Relaxed structures: Pm-3m HoHg(100) on Pm-3m TbHg(100)

1 cell of HoHg(100) on 1 of TbHg(100), with [001] along [010]; the film is strained by +0.9% and +0.9% in the plane and −1.1% along its normal. The learned potential PET-MAD placed the film on the substrate, for up to three pairs of terminations. DFT then relaxed up to 6 Å on each side of the interface, with the rest of the substrate held and the rest of the film rigid, and the same atoms of each slab alone.

The interface (8 Hg, 4 Ho and 4 Tb atoms), relaxed in r2SCAN+rVV10:
16
Lattice="3.6946 0 0 0 3.6946 0 0 0 40.96" pbc="T T F"
Tb 0.001 3.691 6.784
Hg 1.847 1.851 8.446
Tb 0.001 3.691 10.423
Hg 1.847 1.847 12.23
Tb 0 0 14.077
Hg 1.847 1.849 15.954
Tb 3.694 0.003 17.79
Hg 1.846 1.852 19.66
Ho 3.692 0.004 21.482
Hg 1.844 1.853 23.319
Ho 3.691 0.004 25.167
Hg 1.843 1.852 27.005
Ho 3.691 0.005 28.814
Hg 1.847 1.858 30.666
Ho 3.69 3.694 32.536
Hg 1.842 1.845 34.187

The strained slab of Pm-3m HoHg(100) alone (4 Hg and 4 Ho atoms), relaxed in r2SCAN+rVV10:
8
Lattice="3.6946 0 0 0 3.6946 0 0 0 25.92" pbc="T T F"
Ho 3.69 0.011 6.785
Hg 1.843 1.859 8.261
Ho 3.689 0.008 10.305
Hg 1.842 1.855 12.103
Ho 3.689 0.007 13.913
Hg 1.845 1.861 15.764
Ho 3.688 0.002 17.635
Hg 1.84 1.848 19.286

The interface (8 Hg, 4 Ho and 4 Tb atoms), relaxed in r2SCAN+rVV10:
16
Lattice="3.6946 0 0 0 3.6946 0 0 0 40.96" pbc="T T F"
Hg 1.845 1.84 6.776
Tb 3.694 3.689 8.428
Hg 1.849 1.853 10.308
Tb 0 0 12.154
Hg 1.847 1.847 14.001
Tb 0 3.694 15.853
Hg 1.847 1.847 17.721
Tb 3.694 3.693 19.596
Hg 1.846 1.846 21.478
Ho 3.693 3.693 23.299
Hg 1.845 1.846 25.102
Ho 3.693 3.693 26.967
Hg 1.845 1.845 28.776
Ho 3.694 3.69 30.605
Hg 1.846 1.848 32.586
Ho 3.694 3.688 34.251

The strained slab of Pm-3m HoHg(100) alone (4 Hg and 4 Ho atoms), relaxed in r2SCAN+rVV10:
8
Lattice="3.6946 0 0 0 3.6946 0 0 0 25.92" pbc="T T F"
Hg 1.844 1.841 6.657
Ho 3.691 3.688 8.28
Hg 1.844 1.843 10.2
Ho 3.691 3.691 12.003
Hg 1.844 1.843 13.812
Ho 3.692 3.688 15.641
Hg 1.844 1.846 17.622
Ho 3.693 3.686 19.287

The interface (8 Hg, 4 Ho and 4 Tb atoms), relaxed in r2SCAN+rVV10:
16
Lattice="3.6946 0 0 0 3.6946 0 0 0 43.2" pbc="T T F"
Hg 1.845 1.84 7.61
Tb 3.694 3.689 9.261
Hg 1.849 1.853 11.142
Tb 0 0 12.988
Hg 1.847 1.847 14.835
Tb 3.693 3.694 16.717
Hg 1.844 1.846 18.636
Tb 3.691 3.693 20.412
Ho 1.843 1.844 22.861
Hg 3.69 3.692 24.6
Ho 1.841 1.843 26.495
Hg 3.688 3.69 28.347
Ho 1.841 1.843 30.156
Hg 3.691 0.002 32.008
Ho 1.84 1.837 33.879
Hg 3.686 3.683 35.53
